Relaxed surfaces of NdNi2Ge2 (I4/mmm)

Miller indices refer to the conventional cell with roughly a = 4.1 Å, c = 9.8 Å. A slab's termination, or an adsorbate's site, needn't be the most stable one. Unless it was free, the lattice is the bulk crystal's, which may come from another functional.

A (103) slab (12 Ge, 6 Nd and 12 Ni atoms), relaxed in r2SCAN:
30
Lattice="4.1244 0 0 -2.0622 7.8913 0 0 0 29.602" pbc="T T F"
Ni 2.063 1.38 8.19
Ge 0 6.981 8.233
Ge 0 2.352 8.442
Nd 2.062 4.714 8.518
Ni 2.063 7.882 8.944
Ni -0.002 6.089 10.438
Ge -0.001 3.778 10.695
Nd 2.062 1.425 10.976
Ge 2.061 6.912 11.166
Ni 2.061 4.574 11.574
Ni 0.001 2.929 12.905
Ge 0 0.605 13.268
Nd 0 6.073 13.523
Ge 2.063 3.673 13.771
Ni 2.062 1.346 14.154
Ni 2.062 7.584 15.448
Ge 2.061 5.258 15.831
Nd 0 2.858 16.079
Ge 2.062 0.434 16.334
Ni -0.001 6.002 16.697
Ni 2.064 4.357 18.028
Ge 2.063 2.019 18.436
Nd 2.063 7.506 18.626
Ge 0.001 5.152 18.907
Ni 0.002 2.842 19.164
Ni 2.062 1.048 20.658
Nd 2.062 4.217 21.084
Ge 0 6.579 21.16
Ge 0 1.949 21.369
Ni 2.062 7.55 21.412

A (001) slab (6 Ge, 3 Nd and 6 Ni atoms), relaxed in r2SCAN with the first 5 atoms held:
15
Lattice="4.1244 0 0 0 4.1244 0 0 0 28.91" pbc="T T F"
Ge 2.062 2.062 12.659
Ni 2.062 0 13.802
Ni 0 2.062 13.802
Ge 0 0 14.945
Nd 2.062 2.062 16.251
Ge 0 0 7.877
Ni 2.062 0 8.911
Ni 0 2.062 8.911
Ge 2.062 2.062 10.029
Nd 0 0 11.403
Ge 0 0 17.513
Ni 2.062 0 18.701
Ni 0 2.062 18.701
Ge 2.062 2.062 19.916
Nd 0 0 20.814

A (105) slab (24 Ge, 12 Nd and 24 Ni atoms), relaxed in r2SCAN:
60
Lattice="4.1244 0 0 0 22.8312 0 0 0 26.1394" pbc="T T F"
Nd 0 0.141 8.044
Ge 2.062 2.325 8.171
Ge 0 13.692 8.275
Ni 2.062 4.583 8.578
Ni 0 15.922 8.576
Ni 0 3.082 9.005
Ge 0 5.484 8.994
Ge 2.062 16.794 9.037
Ni 2.062 14.388 9.105
Nd 0 19.068 9.628
Ge 2.062 21.353 9.624
Nd 2.062 7.715 9.667
Ge 0 10.014 9.911
Ni 2.062 0.816 10.081
Ni 0 12.341 10.104
Ni 2.062 10.659 10.829
Ni 0 21.973 10.797
Ge 0 1.556 10.949
Ge 2.062 12.981 11.014
Nd 2.062 3.937 11.268
Nd 0 15.418 11.385
Ge 0 6.313 11.55
Ge 2.062 17.763 11.573
Ni 2.062 20.153 11.692
Ni 0 8.621 11.851
Ni 2.062 6.877 12.605
Ni 0 18.315 12.589
Ge 2.062 9.246 12.757
Ge 0 20.654 12.77
Nd 2.062 0.215 13.003
Nd 0 11.68 13.137
Ge 0 2.649 13.383
Ge 2.062 14.072 13.37
Ni 0 5.017 13.534
Ni 2.062 16.411 13.55
Ni 2.062 3.274 14.289
Ni 0 14.573 14.448
Ge 2.062 5.582 14.59
Ge 0 16.963 14.567
Nd 2.062 19.308 14.754
Nd 0 7.958 14.871
Ge 0 21.744 15.126
Ge 2.062 10.338 15.19
Ni 0 1.235 15.31
Ni 2.062 12.753 15.342
Ni 2.062 22.385 16.035
Ni 0 11.078 16.059
Ge 2.062 1.88 16.228
Nd 0 4.18 16.473
Ge 0 13.373 16.515
Nd 2.062 15.658 16.511
Ni 0 20.338 17.035
Ge 2.062 6.411 17.145
Ni 2.062 8.813 17.134
Ge 0 17.932 17.103
Ni 0 7.312 17.561
Ni 2.062 18.804 17.563
Ge 2.062 21.034 17.865
Ge 0 9.57 17.968
Nd 2.062 11.754 18.095

A (116) slab (16 Ge, 8 Nd and 16 Ni atoms), relaxed in r2SCAN:
40
Lattice="5.8328 0 0 0 10.0273 0 0 0 26.0636" pbc="T T F"
Ge 0 2.902 7.958
Ge 0 6.738 8.164
Nd 0 9.861 8.199
Ni 1.252 4.772 8.327
Ni 4.581 4.772 8.327
Ge 2.916 0.297 9.018
Ni 1.6 2.203 9.503
Ni 4.232 2.203 9.503
Nd 2.916 7.298 9.494
Ge 2.916 4.137 9.778
Ge 0 7.927 10.565
Ni 1.456 9.809 10.835
Ni 4.377 9.809 10.835
Nd 0 4.79 10.945
Ge 0 1.607 11.148
Ge 2.916 5.423 12.056
Ni 1.47 7.277 12.298
Ni 4.363 7.277 12.298
Nd 2.916 2.235 12.363
Ge 2.916 9.111 12.586
Ge 0 2.855 13.477
Nd 0 9.731 13.701
Ni 1.446 4.689 13.766
Ni 4.387 4.689 13.766
Ge 0 6.543 14.008
Ge 2.916 0.332 14.915
Nd 2.916 7.176 15.118
Ni 1.461 2.157 15.228
Ni 4.372 2.157 15.228
Ge 2.916 4.039 15.499
Ge 0 7.829 16.285
Nd 0 4.668 16.569
Ni 1.316 9.764 16.561
Ni 4.517 9.764 16.561
Ge 0 1.642 17.046
Ni 1.664 7.194 17.736
Ni 4.168 7.194 17.736
Nd 2.916 2.105 17.865
Ge 2.916 5.229 17.9
Ge 2.916 9.064 18.105
